Relaxed structures: R-3m MoB2(01-12) on Cmcm TiSi2(021)

5 cells of MoB2(01-12) on 4 of TiSi2(021), with [01-1-1] along [100]; the film is strained by +1.5% and −1.9% in the plane and +0.3% along its normal. The learned potential PET-MAD placed the film on the substrate, for up to three pairs of terminations. DFT then relaxed up to 6 Å on each side of the interface, with the rest of the substrate held and the rest of the film rigid, and the same atoms of each slab alone.

The interface (100 B, 50 Mo, 64 Si and 32 Ti atoms), relaxed in r2SCAN+rVV10:
246
Lattice="-7.0448 0 0 0 -15.2666 0 0 0 38.4" pbc="T T F"
Si -3.524 -12.614 6.901
Si -0.002 -12.614 6.901
Si -5.285 -4.981 6.901
Si -1.763 -4.981 6.901
Si -3.523 -9.113 7.259
Si 0 -9.113 7.259
Si -5.284 -1.479 7.259
Si -1.761 -1.479 7.259
Ti -5.285 -14.226 7.952
Ti -1.762 -14.226 7.952
Ti -3.524 -6.593 7.952
Ti -0.001 -6.593 7.952
Ti -5.285 -10.986 8.177
Ti -1.762 -10.986 8.177
Ti -3.524 -3.353 8.177
Ti -0.001 -3.353 8.177
Si -5.283 -8.399 8.778
Si -1.76 -8.399 8.778
Si -7.044 -0.765 8.778
Si -3.522 -0.765 8.778
Si -3.523 -12.823 9.208
Si -0.001 -12.823 9.208
Si -5.285 -5.19 9.208
Si -1.762 -5.19 9.208
Si -3.524 -10.589 10.004
Si -0.002 -10.589 10.004
Si -5.286 -2.956 10.004
Si -1.763 -2.956 10.004
Si -5.282 -15.158 10.406
Si -1.759 -15.158 10.406
Si -7.043 -7.524 10.406
Si -3.52 -7.524 10.406
Ti -5.285 -12.6 11.076
Ti -1.762 -12.6 11.076
Ti -3.523 -4.967 11.076
Ti -0.001 -4.967 11.076
Ti -5.284 -9.293 11.342
Ti -1.761 -9.293 11.342
Ti -3.523 -1.66 11.342
Ti 0 -1.66 11.342
Si -3.522 -14.364 11.962
Si 0 -14.364 11.962
Si -5.284 -6.731 11.962
Si -1.761 -6.731 11.962
Si -3.522 -11.241 12.328
Si 0 -11.241 12.328
Si -5.284 -3.608 12.328
Si -1.761 -3.608 12.328
Si -3.522 -9.016 13.168
Si 0 -9.016 13.168
Si -5.284 -1.382 13.168
Si -1.761 -1.382 13.168
Si -1.754 -13.499 13.547
Si -5.288 -13.496 13.55
Si -7.043 -5.89 13.555
Si -3.526 -5.881 13.579
Ti -5.282 -10.93 14.195
Ti -1.768 -10.93 14.199
Ti -3.521 -3.312 14.214
Ti -0.005 -3.332 14.18
Ti -5.256 -7.677 14.442
Ti -3.518 -0.001 14.449
Ti -1.793 -7.671 14.454
Ti -7.04 0.001 14.459
Si -3.52 -12.695 15.136
Si -1.763 -5.081 15.146
Si -7.037 -12.667 15.159
Si -5.295 -5.083 15.153
Si -5.323 -1.956 15.445
Si -1.729 -1.926 15.439
Si -3.528 -9.611 15.497
Si -0.01 -9.527 15.507
Si -7.036 -7.181 16.137
Si -5.265 -14.986 16.296
Si -1.76 -14.955 16.301
Si -3.533 -7.441 16.453
Si -1.837 -11.86 16.77
Si -5.197 -11.849 16.771
Si -3.473 -4.277 16.832
Si -0.07 -4.186 16.828
Ti -3.526 -1.641 17.114
Ti -5.244 -9.26 17.349
Ti -0.003 -1.6 17.3
Ti -1.857 -9.31 17.379
Ti -7.013 -13.694 17.611
Ti -1.775 -6.062 17.645
Ti -3.488 -13.657 17.686
Ti -5.303 -6.001 17.682
Si -0.01 -11.102 18.074
Si -5.231 -3.34 18.12
Si -0.046 -7.799 18.296
Si -1.915 -3.201 18.352
Si -3.555 -11.115 18.599
Si -5.021 -0.31 18.595
Si -1.932 -0.29 18.562
Si -3.301 -7.734 18.982
Mo -6.958 -9.507 19.956
B -5.15 -7.918 20.013
Mo -6.958 -3.351 19.964
Mo -6.999 -0.309 20.047
B -5.202 -14.059 20.099
Mo -6.999 -12.54 20.076
Mo -6.97 -6.351 20.11
B -5.194 -10.979 20.178
B -5.226 -4.855 20.208
B -5.289 -1.815 20.304
B -2.067 -9.43 20.415
B -2.088 -6.416 20.404
B -2.048 -3.342 20.526
B -2.055 -12.526 20.586
B -2.034 -0.31 20.66
B -5.016 -12.534 20.999
B -5.027 -9.446 21.034
B -4.985 -6.383 21.023
B -4.97 -3.345 21.032
B -1.254 -14.033 21.143
B -1.272 -10.978 21.065
B -1.225 -7.915 21.108
B -1.301 -4.882 21.069
B -1.252 -1.853 21.137
B -5.001 -0.296 21.097
Mo -3.414 -10.978 21.626
Mo -3.399 -7.939 21.622
Mo -3.42 -14.036 21.664
Mo -3.426 -4.856 21.687
Mo -3.413 -1.826 21.686
Mo -6.361 -14.056 22.396
Mo -6.362 -10.976 22.38
Mo -6.364 -7.937 22.368
Mo -6.359 -4.863 22.406
Mo -6.356 -1.831 22.402
B -4.702 -12.507 22.82
B -4.695 -9.452 22.823
B -4.694 -6.409 22.827
B -4.696 -3.35 22.846
B -1.428 -7.934 22.949
B -4.697 -0.294 22.862
B -1.425 -14.034 22.99
B -1.429 -10.975 22.955
B -1.44 -4.878 22.957
B -1.433 -1.834 22.992
B -0.616 -12.502 23.628
B -0.61 -9.451 23.622
B -0.617 -6.404 23.623
B -0.619 -3.363 23.628
B -0.614 -0.3 23.635
B -4.447 -14.03 23.697
B -4.458 -10.982 23.688
B -4.461 -7.93 23.691
B -4.449 -4.878 23.699
B -4.45 -1.823 23.706
Mo -2.753 -9.457 24.146
Mo -2.755 -6.412 24.149
Mo -2.755 -12.503 24.151
Mo -2.752 -3.347 24.17
Mo -2.749 -0.305 24.17
Mo -5.725 -12.506 24.927
Mo -5.725 -9.453 24.927
Mo -5.725 -6.399 24.927
Mo -5.725 -3.346 24.927
Mo -5.725 -0.293 24.927
B -4.05 -14.038 25.396
B -4.05 -10.985 25.396
B -4.05 -7.931 25.396
B -4.05 -4.878 25.396
B -4.05 -1.824 25.396
B -0.81 -12.519 25.47
B -0.81 -9.466 25.47
B -0.81 -6.413 25.47
B -0.81 -3.359 25.47
B -0.81 -0.306 25.47
B -7.032 -14.033 26.156
B -3.795 -12.51 26.23
B -7.032 -10.98 26.156
B -3.795 -9.457 26.23
B -7.032 -7.927 26.156
B -3.795 -6.404 26.23
B -7.032 -4.873 26.156
B -3.795 -3.35 26.23
B -7.032 -1.82 26.156
B -3.795 -0.297 26.23
Mo -2.117 -14.043 26.699
Mo -2.117 -10.99 26.699
Mo -2.117 -7.936 26.699
Mo -2.117 -4.883 26.699
Mo -2.117 -1.83 26.699
Mo -5.089 -14.038 27.468
Mo -5.089 -10.984 27.468
Mo -5.089 -7.931 27.468
Mo -5.089 -4.878 27.468
Mo -5.089 -1.824 27.468
B -3.401 -12.513 27.938
B -3.401 -9.46 27.938
B -3.401 -6.406 27.938
B -3.401 -3.353 27.938
B -3.401 -0.3 27.938
B -0.193 -14.038 28
B -0.193 -10.985 28
B -0.193 -7.931 28
B -0.193 -4.878 28
B -0.193 -1.825 28
B -6.421 -12.513 28.649
B -6.421 -9.46 28.649
B -6.421 -6.407 28.649
B -6.421 -3.353 28.649
B -6.421 -0.3 28.649
B -3.152 -14.04 28.794
B -3.152 -10.986 28.794
B -3.152 -7.933 28.794
B -3.152 -4.879 28.794
B -3.152 -1.826 28.794
Mo -1.497 -12.512 29.224
Mo -1.497 -9.459 29.224
Mo -1.497 -6.405 29.224
Mo -1.497 -3.352 29.224
Mo -1.497 -0.299 29.224
Mo -4.468 -12.511 29.948
Mo -4.468 -9.458 29.948
Mo -4.468 -6.405 29.948
Mo -4.468 -3.351 29.948
Mo -4.468 -0.298 29.948
B -6.617 -12.511 30.6
B -6.617 -9.458 30.6
B -6.617 -6.404 30.6
B -6.617 -3.351 30.6
B -6.617 -0.298 30.6
B -2.921 -14.039 30.653
B -2.921 -10.985 30.653
B -2.921 -7.932 30.653
B -2.921 -4.879 30.653
B -2.921 -1.825 30.653
B -5.896 -14.038 30.86
B -5.896 -10.985 30.86
B -5.896 -7.932 30.86
B -5.896 -4.878 30.86
B -5.896 -1.825 30.86
B -2.554 -12.511 31.329
B -2.554 -9.457 31.329
B -2.554 -6.404 31.329
B -2.554 -3.351 31.329
B -2.554 -0.297 31.329
Mo -0.946 -14.037 31.605
Mo -0.946 -10.984 31.605
Mo -0.946 -7.93 31.605
Mo -0.946 -4.877 31.605
Mo -0.946 -1.824 31.605

The strained slab of R-3m MoB2(01-12) alone (100 B and 50 Mo atoms), relaxed in r2SCAN+rVV10:
150
Lattice="-7.0448 0 0 0 -15.2666 0 0 0 25.6" pbc="T T F"
Mo -6.929 -12.485 7.037
Mo -6.929 -9.431 7.037
Mo -6.929 -6.378 7.037
Mo -6.929 -3.325 7.037
Mo -6.929 -0.271 7.037
B -5.277 -14.011 7.233
B -5.277 -10.958 7.233
B -5.277 -7.905 7.233
B -5.277 -4.851 7.233
B -5.277 -1.798 7.233
B -1.987 -12.485 7.753
B -1.987 -9.431 7.753
B -1.987 -6.378 7.753
B -1.987 -3.325 7.753
B -1.987 -0.271 7.753
B -4.915 -12.485 7.878
B -4.915 -9.432 7.877
B -4.915 -6.378 7.877
B -4.915 -3.325 7.877
B -4.915 -0.272 7.877
B -1.258 -14.011 7.993
B -1.258 -10.958 7.993
B -1.258 -7.905 7.993
B -1.258 -4.851 7.993
B -1.258 -1.798 7.993
Mo -3.406 -14.012 8.662
Mo -3.406 -10.958 8.662
Mo -3.406 -7.905 8.662
Mo -3.406 -4.852 8.662
Mo -3.406 -1.799 8.662
Mo -6.374 -14.011 9.37
Mo -6.374 -10.958 9.37
Mo -6.374 -7.905 9.37
Mo -6.374 -4.851 9.37
Mo -6.374 -1.798 9.37
B -4.718 -12.484 9.812
B -4.718 -9.431 9.812
B -4.718 -6.377 9.812
B -4.718 -3.324 9.812
B -4.718 -0.271 9.812
B -1.423 -14.012 9.972
B -1.423 -10.959 9.972
B -1.423 -7.905 9.972
B -1.423 -4.852 9.972
B -1.423 -1.799 9.972
B -0.613 -12.485 10.611
B -0.613 -9.432 10.611
B -0.613 -6.378 10.611
B -0.613 -3.325 10.611
B -0.613 -0.272 10.611
B -4.465 -14.011 10.671
B -4.465 -10.957 10.671
B -4.465 -7.904 10.671
B -4.465 -4.851 10.671
B -4.465 -1.797 10.671
Mo -2.757 -12.486 11.142
Mo -2.757 -9.433 11.142
Mo -2.757 -6.379 11.142
Mo -2.757 -3.326 11.142
Mo -2.757 -0.273 11.142
Mo -5.725 -12.481 11.915
Mo -5.725 -9.427 11.915
Mo -5.725 -6.374 11.915
Mo -5.725 -3.321 11.915
Mo -5.725 -0.267 11.915
B -4.051 -14.012 12.385
B -4.051 -10.959 12.385
B -4.051 -7.906 12.385
B -4.051 -4.853 12.385
B -4.051 -1.799 12.385
B -0.81 -12.494 12.459
B -0.81 -9.441 12.459
B -0.81 -6.387 12.459
B -0.81 -3.334 12.459
B -0.81 -0.281 12.459
B -7.032 -14.008 13.145
B -7.032 -10.955 13.145
B -7.032 -7.901 13.145
B -7.032 -4.848 13.145
B -7.032 -1.795 13.145
B -3.795 -12.485 13.218
B -3.795 -9.432 13.218
B -3.795 -6.378 13.218
B -3.795 -3.325 13.218
B -3.795 -0.272 13.218
Mo -2.117 -14.018 13.688
Mo -2.117 -10.964 13.688
Mo -2.117 -7.911 13.688
Mo -2.117 -4.858 13.688
Mo -2.117 -1.804 13.688
Mo -5.089 -14.012 14.457
Mo -5.089 -10.959 14.457
Mo -5.089 -7.906 14.457
Mo -5.089 -4.852 14.457
Mo -5.089 -1.799 14.457
B -3.401 -12.488 14.927
B -3.401 -9.434 14.927
B -3.401 -6.381 14.927
B -3.401 -3.328 14.927
B -3.401 -0.275 14.927
B -0.193 -14.013 14.989
B -0.193 -10.959 14.989
B -0.193 -7.906 14.989
B -0.193 -4.853 14.989
B -0.193 -1.799 14.989
B -6.421 -12.488 15.638
B -6.421 -9.434 15.638
B -6.421 -6.381 15.638
B -6.421 -3.328 15.638
B -6.421 -0.275 15.638
B -3.152 -14.014 15.783
B -3.152 -10.961 15.783
B -3.152 -7.907 15.783
B -3.152 -4.854 15.783
B -3.152 -1.801 15.783
Mo -1.497 -12.487 16.213
Mo -1.497 -9.434 16.213
Mo -1.497 -6.38 16.213
Mo -1.497 -3.327 16.213
Mo -1.497 -0.274 16.213
Mo -4.469 -12.486 16.937
Mo -4.469 -9.433 16.937
Mo -4.469 -6.379 16.937
Mo -4.469 -3.326 16.937
Mo -4.469 -0.273 16.937
B -2.921 -14.013 17.642
B -6.617 -12.486 17.588
B -2.921 -10.96 17.642
B -6.617 -9.432 17.588
B -2.921 -7.907 17.642
B -6.617 -6.379 17.588
B -2.921 -4.853 17.642
B -6.617 -3.326 17.588
B -2.921 -1.8 17.642
B -6.617 -0.272 17.588
B -5.896 -14.013 17.849
B -5.896 -10.96 17.849
B -5.896 -7.906 17.849
B -5.896 -4.853 17.849
B -5.896 -1.8 17.849
B -2.554 -12.485 18.317
B -2.554 -9.432 18.317
B -2.554 -6.379 18.317
B -2.554 -3.325 18.317
B -2.554 -0.272 18.317
Mo -0.946 -14.012 18.594
Mo -0.946 -10.958 18.594
Mo -0.946 -7.905 18.594
Mo -0.946 -4.852 18.594
Mo -0.946 -1.798 18.594
